Relaxed crystal structures

HfTi3N5 (Cmcm), relaxed in r2SCAN:
{"group": "Cmcm", "cell": {"a": 2.956, "b": 9.822, "c": 12.59}, "sites": [["Ti", "4a", 0, 0, 0], ["Ti", "8f", 0, 0.26, 0.111], ["Hf", "4c", 0, 0.5112, 0.25], ["N", "4c", 0, 0.173, 0.25], ["N", "8f", 0, 0.3641, 0.5499], ["N", "8f", 0, 0.0955, 0.6451]]}

Hf2Ti2N5 (Cmcm), relaxed in r2SCAN:
{"group": "Cmcm", "cell": {"a": 2.995, "b": 10.064, "c": 12.902}, "sites": [["Hf", "4a", 0, 0, 0], ["Ti", "8f", 0, 0.2572, 0.1171], ["Hf", "4c", 0, 0.505, 0.25], ["N", "4c", 0, 0.1659, 0.25], ["N", "8f", 0, 0.3601, 0.5529], ["N", "8f", 0, 0.1007, 0.6485]]}

Hf2Ti5N9 (C2/m), relaxed in r2SCAN:
{"group": "C2/m", "cell": {"a": 9.8, "b": 2.956, "c": 11.576, "beta": 102.96}, "sites": [["Ti", "2a", 0, 0, 0], ["Ti", "4i", 0.7759, 0, 0.1274], ["Ti", "4i", 0.854, 0, 0.4417], ["Hf", "4i", 0.5618, 0, 0.2807], ["N", "4i", 0.901, 0, 0.2784], ["N", "4i", 0.3808, 0, 0.0573], ["N", "4i", 0.1399, 0, 0.1618], ["N", "4i", 0.2012, 0, 0.3957], ["N", "2d", 0, 0.5, 0.5]]}

Hf3Ti5N10 (C2/m), relaxed in r2SCAN:
{"group": "C2/m", "cell": {"a": 9.947, "b": 2.977, "c": 12.742, "beta": 90.61}, "sites": [["Ti", "2a", 0, 0, 0], ["Ti", "4i", 0.7407, 0, 0.1089], ["Ti", "4i", 0.7412, 0, 0.3804], ["Hf", "4i", 0.4913, 0, 0.2437], ["Hf", "2c", 0, 0, 0.5], ["N", "4i", 0.8303, 0, 0.2465], ["N", "4i", 0.3649, 0, 0.0497], ["N", "4i", 0.0976, 0, 0.1417], ["N", "4i", 0.3586, 0, 0.4467], ["N", "4i", 0.0979, 0, 0.348]]}

HfTi3N5 (Cmcm), relaxed in PBEsol:
{"group": "Cmcm", "cell": {"a": 2.945, "b": 9.754, "c": 12.486}, "sites": [["Ti", "4a", 0, 0, 0], ["Ti", "8f", 0, 0.2618, 0.1101], ["Hf", "4c", 0, 0.5135, 0.25], ["N", "4c", 0, 0.1757, 0.25], ["N", "8f", 0, 0.3645, 0.5505], ["N", "8f", 0, 0.0951, 0.6458]]}

HfTi3N5 (C2/m), relaxed in r2SCAN:
{"group": "C2/m", "cell": {"a": 9.834, "b": 2.961, "c": 13.621, "beta": 112.52}, "sites": [["Ti", "4i", 0.8999, 0, 0.0585], ["Ti", "4i", 0.6983, 0, 0.1663], ["Ti", "4i", 0.8427, 0, 0.4487], ["Hf", "4i", 0.517, 0, 0.3057], ["N", "4i", 0.8542, 0, 0.3009], ["N", "4i", 0.0661, 0, 0.1968], ["N", "4i", 0.2848, 0, 0.1005], ["N", "4i", 0.1784, 0, 0.4069], ["N", "2b", 0, 0.5, 0], ["N", "2d", 0, 0.5, 0.5]]}

HfTi3N5 (Cm), relaxed in r2SCAN:
{"group": "Cm", "cell": {"a": 9.642, "b": 4.193, "c": 6.896, "beta": 134.84}, "sites": [["Hf", "2a", 0.211, 0, 0.814], ["Ti", "2a", 0.6027, 0, 0.3865], ["Ti", "2a", 0.7723, 0, 0.1784], ["Ti", "2a", 0.3845, 0, 0.5708], ["N", "2a", 0.3182, 0, 0.2166], ["N", "2a", 0.8805, 0, 0.5641], ["N", "2a", 0.6717, 0, 0.7909], ["N", "2a", 0.113, 0, 0.4242], ["N", "2a", 0.5089, 0, 0.0185]]}

HfTi3N5 (C2/m), relaxed in r2SCAN:
{"group": "C2/m", "cell": {"a": 9.815, "b": 2.97, "c": 12.558, "beta": 91.95}, "sites": [["Ti", "2a", 0, 0, 0], ["Ti", "4i", 0.7394, 0, 0.1095], ["Ti", "4i", 0.4827, 0, 0.22], ["Ti", "2d", 0, 0.5, 0.5], ["Hf", "4i", 0.2371, 0, 0.3685], ["N", "4i", 0.5781, 0, 0.3503], ["N", "4i", 0.8392, 0, 0.2508], ["N", "4i", 0.1022, 0, 0.1503], ["N", "4i", 0.3679, 0, 0.0514], ["N", "4i", 0.8593, 0, 0.465]]}
